Relaxed surfaces of Ca5Ag2Sb (I4/mcm)

Miller indices refer to the conventional cell with roughly a = 8.1 Å, c = 14.8 Å. A slab's termination, or an adsorbate's site, needn't be the most stable one. Unless it was free, the lattice is the bulk crystal's, which may come from another functional.

A (001) slab (8 Ag, 20 Ca and 4 Sb atoms, net moment 0.2 μB), relaxed in r2SCAN+rVV10 with the first 16 atoms held:
32
Lattice="7.9808 0 0 0 7.9808 0 0 0 28.1639" pbc="T T F"
Ca 0 0 11.188
Ag 4.974 0.984 11.188
Ag 0.984 3.006 11.188
Ca 3.99 3.99 11.188
Ag 6.997 4.974 11.188
Ag 3.006 6.997 11.188
Ca 2.641 1.35 13.298
Ca 6.631 2.641 13.298
Ca 1.35 5.34 13.298
Ca 5.34 6.631 13.298
Sb 0 0 14.866
Sb 3.99 3.99 14.866
Ca 5.34 1.35 16.435
Ca 1.35 2.641 16.435
Ca 6.631 5.34 16.435
Ca 2.641 6.631 16.435
Sb 0 0 8.02
Sb 3.99 3.99 8.02
Ca 2.531 1.46 8.927
Ca 6.521 2.531 8.927
Ca 1.46 5.45 8.927
Ca 5.45 6.521 8.927
Ca 0 0 18.421
Ca 3.99 3.99 18.421
Ag 2.99 1.001 18.612
Ag 6.98 2.99 18.612
Ag 1.001 4.991 18.612
Ag 4.991 6.98 18.612
Ca 5.374 1.384 20.645
Ca 1.384 2.607 20.645
Ca 6.597 5.374 20.645
Ca 2.607 6.597 20.645

A (001) slab (16 Ag, 40 Ca and 8 Sb atoms, net moment 0.8 μB), relaxed in r2SCAN+rVV10:
64
Lattice="7.9808 0 0 0 15.9617 0 0 0 29.7327" pbc="T T F"
Sb 3.93 4.027 7.999
Sb 7.92 15.925 7.999
Ca 2.508 1.428 8.897
Ca 6.499 2.563 8.897
Ca 1.438 5.458 9.051
Ca 5.373 6.546 9.055
Ca 2.621 9.415 9.124
Ca 6.611 10.537 9.124
Ca 1.383 13.406 9.055
Ca 5.429 14.494 9.051
Ag 4.992 8.967 11.132
Ag 1.002 10.985 11.132
Ca 7.98 0.026 11.178
Ag 4.939 0.959 11.193
Ag 0.948 3.032 11.193
Ca 3.989 3.965 11.178
Ag 7.048 4.989 11.151
Ag 2.976 7.044 11.197
Ag 6.967 12.908 11.197
Ag 3.058 14.963 11.151
Ca 7.972 7.97 11.368
Ca 3.981 11.982 11.368
Ca 2.638 1.326 13.29
Ca 6.628 2.665 13.29
Ca 1.365 5.324 13.329
Ca 5.289 6.637 13.31
Ca 2.673 9.311 13.336
Ca 6.664 10.641 13.336
Ca 1.299 13.315 13.31
Ca 5.355 14.628 13.329
Sb 0 0.052 14.866
Sb 3.99 3.939 14.866
Sb 0 7.977 14.866
Sb 3.99 11.975 14.866
Ca 5.343 1.326 16.443
Ca 1.353 2.665 16.443
Ca 6.616 5.324 16.403
Ca 2.691 6.637 16.423
Ca 5.307 9.311 16.397
Ca 1.317 10.641 16.397
Ca 6.682 13.315 16.423
Ca 2.626 14.628 16.403
Ca 0.009 7.97 18.364
Ca 3.999 11.982 18.364
Ag 3.042 0.959 18.54
Ag 7.033 3.032 18.54
Ag 5.005 7.044 18.535
Ag 1.014 12.908 18.535
Ca 0.001 0.026 18.555
Ca 3.991 3.965 18.555
Ag 0.932 4.989 18.581
Ag 2.989 8.967 18.601
Ag 6.979 10.985 18.601
Ag 4.923 14.963 18.581
Ca 5.36 9.415 20.609
Ca 1.37 10.537 20.609
Ca 6.543 5.458 20.682
Ca 2.608 6.546 20.678
Ca 6.598 13.406 20.678
Ca 2.552 14.494 20.682
Ca 5.472 1.428 20.836
Ca 1.482 2.563 20.836
Sb 4.051 4.027 21.734
Sb 0.061 15.925 21.734

A (112) slab (12 Ag, 30 Ca and 6 Sb atoms, net moment 2.1 μB), relaxed in r2SCAN+rVV10:
48
Lattice="9.2716 0 0 0 11.2866 0 0 0 28.4527" pbc="T T F"
Ca 0.189 11.223 7.602
Ca 2.179 3.07 8.201
Ca 5.97 4.786 8.527
Ca 5.777 0.878 8.558
Ag 8.417 2.63 8.63
Sb 2.852 11.224 9.64
Ca 1.143 8.313 9.656
Ag 7.642 9.909 9.709
Ag 7.535 7.163 9.807
Sb 3.07 5.683 9.861
Ca 4.805 8.523 9.989
Ag 6.713 2.812 10.823
Ca 9.225 4.772 10.868
Ca 9.236 0.938 11.021
Ca 3.665 2.778 11.426
Ca 5.841 5.651 11.983
Ca 5.932 11.271 12.076
Ca 8.076 8.454 12.547
Ca 2.448 10.365 12.884
Ca 2.43 6.542 12.966
Ag 4.972 8.479 13.13
Ca 6.956 2.837 13.996
Sb 8.755 0.022 14.226
Ag 4.119 1.405 14.226
Ag 4.119 4.181 14.226
Sb 8.755 5.602 14.226
Ca 1.283 2.837 14.456
Ag 3.266 8.479 15.322
Ca 5.808 6.542 15.487
Ca 5.79 10.365 15.568
Ca 0.162 8.454 15.906
Ca 2.307 11.271 16.376
Ca 2.397 5.651 16.47
Ca 4.574 2.778 17.026
Ca 8.274 0.938 17.432
Ag 1.525 2.812 17.63
Ca 8.285 4.772 17.585
Ca 3.434 8.523 18.463
Sb 5.169 5.683 18.592
Ag 0.703 7.163 18.645
Ag 0.596 9.909 18.743
Ca 7.095 8.313 18.797
Sb 5.387 11.224 18.812
Ag 9.093 2.63 19.823
Ca 2.462 0.878 19.895
Ca 2.269 4.786 19.926
Ca 6.06 3.07 20.252
Ca 8.05 11.223 20.851

A (102) slab (16 Ag, 40 Ca and 8 Sb atoms, net moment 5.4 μB), relaxed in r2SCAN+rVV10:
64
Lattice="7.9808 0 0 0 21.708 0 0 0 24.4673" pbc="T T F"
Ca 6.697 0.26 7.585
Ag 6.89 3.55 7.617
Ca 1.283 11.114 7.585
Ag 1.091 14.404 7.617
Ca 3.888 2.894 7.876
Ca 4.093 13.748 7.876
Ca 5.443 6.277 8.057
Ca 2.538 17.131 8.057
Ca 5.452 10.344 8.379
Ca 2.529 21.198 8.379
Sb 7.895 8.321 8.493
Sb 0.086 19.175 8.493
Ag 0.98 2.178 8.775
Ca 1.266 5.39 8.771
Ag 7.001 13.032 8.775
Ca 6.715 16.244 8.771
Ag 4.895 0.727 10.003
Ag 3.086 11.581 10.003
Ca 2.623 8.442 10.252
Ca 5.358 19.296 10.252
Ca 6.564 3.319 10.569
Ca 1.417 14.173 10.569
Sb 3.988 5.5 10.922
Ca 7.97 10.84 10.9
Sb 3.993 16.354 10.922
Ca 0.011 21.694 10.9
Ca 6.647 7.457 11.307
Ca 1.334 18.311 11.307
Ca 2.62 2.488 11.388
Ca 5.361 13.342 11.388
Ag 4.982 10.154 11.473
Ag 2.999 21.008 11.473
Ag 0.991 8.62 12.994
Ag 6.99 19.474 12.994
Ca 1.37 5.432 13.079
Ca 6.611 16.286 13.079
Ca 5.325 0.463 13.161
Ca 2.656 11.317 13.161
Sb 0.003 2.42 13.545
Sb 7.978 13.274 13.545
Ca 3.979 7.934 13.568
Ca 4.002 18.788 13.568
Ca 5.407 4.6 13.898
Ca 2.574 15.455 13.898
Ca 6.613 10.332 14.215
Ca 1.368 21.186 14.215
Ag 7.077 7.193 14.465
Ag 0.904 18.047 14.465
Ca 2.725 2.53 15.697
Ag 3.01 5.742 15.693
Ca 5.256 13.384 15.697
Ag 4.97 16.596 15.693
Sb 3.904 10.453 15.975
Sb 4.076 21.307 15.975
Ca 1.461 8.43 16.088
Ca 6.519 19.284 16.088
Ca 6.528 1.642 16.41
Ca 1.452 12.497 16.41
Ca 0.103 5.026 16.592
Ca 7.878 15.88 16.592
Ag 5.081 4.37 16.85
Ca 5.274 7.66 16.883
Ag 2.899 15.224 16.85
Ca 2.707 18.514 16.883

A (105) slab (16 Ag, 40 Ca and 8 Sb atoms, net moment 3 μB), relaxed in r2SCAN+rVV10 with the first 28 atoms held:
64
Lattice="7.9808 0 0 -3.9904 21.265 0 0 0 28.2658" pbc="T T F"
Ca 3.99 1.346 11.783
Ca 2.641 7.086 11.915
Ag 0.984 0.422 12.123
Ca -2.641 15.659 12.098
Sb 3.99 10.106 12.473
Ca 5.34 4.553 12.849
Ag 0.984 19.79 12.823
Ca 2.641 13.126 13.032
Ca 3.99 18.867 13.163
Ca 1.35 3.342 13.295
Ca -1.35 11.915 13.478
Ag -0.984 17.943 13.504
Sb 0 6.362 13.854
Ca 6.631 0.809 14.229
Ag 3.006 16.046 14.204
Ca 1.35 9.382 14.412
Ca 0 15.123 14.544
Ca -1.35 20.863 14.676
Ca 5.34 8.171 14.859
Ag 4.974 14.199 14.884
Sb 3.99 2.618 15.234
Ag 0.984 12.302 15.584
Ca 1.35 18.33 15.609
Ca 2.641 5.638 15.793
Ca 3.99 11.379 15.924
Ca -2.641 17.119 16.056
Ca 6.631 4.427 16.239
Ag -0.984 10.455 16.265
Ca -1.281 6.894 7.607
Ca 2.595 5.69 8.047
Ag -1.08 9.754 8.837
Ca 5.383 3.144 8.9
Ca 3.909 9.005 9.034
Ca 1.355 1.948 9.355
Ag 1.001 7.964 9.385
Ag 4.982 6.099 9.967
Ca 5.402 12.159 10.146
Ca 2.611 20.564 10.272
Ca 1.236 10.995 10.51
Ca -0.021 5.171 10.567
Ag 2.998 4.154 10.692
Ca -1.369 19.432 10.742
Sb -0.077 13.841 11.321
Ag 6.968 2.262 11.355
Ca -1.353 8.368 11.476
Ca 1.378 16.688 11.567
Sb 3.948 20.119 16.335
Ag 3.063 8.491 16.956
Ca 1.225 1.669 17.236
Ca 2.489 14.542 17.162
Ca -0.019 7.635 17.267
Sb -0.035 16.291 17.481
Ca 5.451 0.513 17.599
Ca -1.438 13.535 17.557
Ag 4.915 6.632 17.718
Ag 1.011 4.668 18.27
Ca 1.474 10.726 18.547
Ca 3.934 3.701 18.628
Ag 6.896 2.969 18.843
Sb 3.989 12.464 18.885
Ca 5.459 9.732 18.952
Ca 2.531 6.956 19.736
Ca 6.676 5.886 20.118
Sb 0.035 8.623 20.309
